Relaxed point defects in Bi2O2Te (I4/mmm)

Each is one defect in a periodic cell, named by the atoms that it adds and removes. Nearby atoms may have rearranged, and its site needn't be the most stable one. Unless it was free, the lattice is the bulk crystal's, which may come from another functional.

One Te vacancy (Bi24O24Te11), relaxed in HSE06:
59
Lattice="7.9402 -7.9402 0 -1.9851 -9.9253 -6.3645 -3.9701 27.7907 0" pbc="T T T"
Bi 3.958 -11.923 -4.437
Bi 0.073 -7.867 -4.351
Bi 3.991 -7.933 -4.418
Bi 3.97 -3.97 -4.443
Bi 0.007 -3.949 -4.418
Bi 0 0 -4.394
Bi 3.949 -0.007 -4.418
Bi -0.007 3.949 -4.418
Bi -0.073 7.867 -4.351
Bi -3.958 11.923 -4.437
Bi -0.042 11.953 -4.358
Bi -3.928 15.838 -4.358
O 5.938 -11.92 -3.198
O 3.961 -9.943 -3.198
O 5.962 -7.941 -3.182
O 3.979 -5.942 -3.196
O 1.998 -3.961 -3.196
O -0.001 -1.978 -3.182
O 3.961 -1.998 -3.196
O 1.978 0.001 -3.182
O 0.001 1.978 -3.182
O 3.979 2.003 -3.198
O -1.998 3.961 -3.196
O 2.003 3.979 -3.198
O -0.018 5.946 -3.167
O 3.983 5.964 -3.169
O -1.994 7.923 -3.167
O 1.984 7.947 -3.182
O 0.007 9.924 -3.182
O -1.976 11.923 -3.169
O 1.986 11.903 -3.182
O -0.013 13.886 -3.169
O -1.994 15.867 -3.169
O -3.977 17.866 -3.182
O -1.976 19.868 -3.167
O -3.953 21.845 -3.167
Bi 5.913 -5.913 -2.006
Bi 2.027 -2.027 -2.006
Bi 2.058 2.058 -2.013
Bi 1.985 9.925 -1.97
Bi 1.912 17.792 -2.013
Bi 5.943 -1.998 -1.928
Bi 1.993 5.976 -1.946
Bi -1.964 9.933 -1.946
Bi -1.985 13.895 -1.922
Bi 1.978 13.874 -1.946
Bi -2.006 17.858 -1.946
Bi -1.973 21.848 -1.928
Te 3.97 -3.97 0
Te 3.87 -0.007 0
Te -0.007 3.87 0
Te 3.96 3.96 0
Te -0.04 7.9 0
Te 3.967 7.943 0
Te 0.003 11.907 0
Te 4.01 11.95 0
Te 0.01 15.891 0
Te 3.977 15.981 0
Te 0.101 19.858 0
